Relaxed point defects in LaSc2O4 (Cmcm)

Each is one defect in a periodic cell, named by the atoms that it adds and removes. Nearby atoms may have rearranged, and its site needn't be the most stable one. Unless it was free, the lattice is the bulk crystal's, which may come from another functional.

One O vacancy (La10O39Sc20), relaxed in r2SCAN:
69
Lattice="-8.0457 -5.2353 0 16.0914 0 0 0 0 10.5782" pbc="T T T"
O 3.244 0 0
O 6.45 0 0
O 9.641 0 0
O 12.847 0 0
Sc -1.654 -1.402 0.72
Sc 1.654 -1.402 0.72
Sc 4.828 -1.373 0.704
Sc 8.046 -1.391 0.7
Sc 11.264 -1.373 0.704
O -3.238 -2.814 1.142
O 0 -2.783 1.131
O 3.238 -2.814 1.142
O 6.432 -2.788 1.135
O 9.659 -2.788 1.135
La -4.839 -4.017 2.64
La 4.839 -4.017 2.64
La 8.046 -4.023 2.648
O 4.826 -0.601 2.647
O 8.046 -0.609 2.642
O 11.265 -0.601 2.647
La -1.61 -4.018 2.65
La 1.61 -4.018 2.65
O 1.631 -0.615 2.664
O 14.46 -0.615 2.664
O -3.221 -2.808 4.154
O 0 -2.808 4.159
O 3.221 -2.808 4.154
O 6.423 -2.797 4.155
O 9.668 -2.797 4.155
Sc -1.612 -1.38 4.588
Sc 1.612 -1.38 4.588
Sc 4.822 -1.376 4.584
Sc 8.046 -1.383 4.58
Sc 11.27 -1.376 4.584
O 0 0 5.289
O 3.214 0 5.289
O 6.436 0 5.289
O 9.655 0 5.289
O 12.877 0 5.289
Sc -3.224 -3.859 5.995
Sc 0 -3.852 5.998
Sc 3.224 -3.859 5.995
Sc 6.434 -3.855 5.99
Sc 9.658 -3.855 5.99
O -1.622 -2.438 6.424
O 1.622 -2.438 6.424
O 4.825 -2.427 6.424
O 8.046 -2.427 6.419
O 11.266 -2.427 6.424
O -6.415 -4.62 7.915
O -3.219 -4.634 7.931
O 0 -4.626 7.937
O 3.219 -4.634 7.931
O 6.415 -4.62 7.915
La 0 -1.212 7.93
La 3.206 -1.219 7.939
La 6.436 -1.217 7.928
La 9.656 -1.217 7.928
La 12.885 -1.219 7.939
O 8.046 -2.452 9.447
O -1.613 -2.447 9.443
O 1.613 -2.447 9.443
O 4.808 -2.422 9.436
O 11.284 -2.422 9.436
Sc -3.218 -3.862 9.874
Sc 3.218 -3.862 9.874
Sc 0 -3.844 9.878
Sc 6.392 -3.833 9.858
Sc 9.699 -3.833 9.858
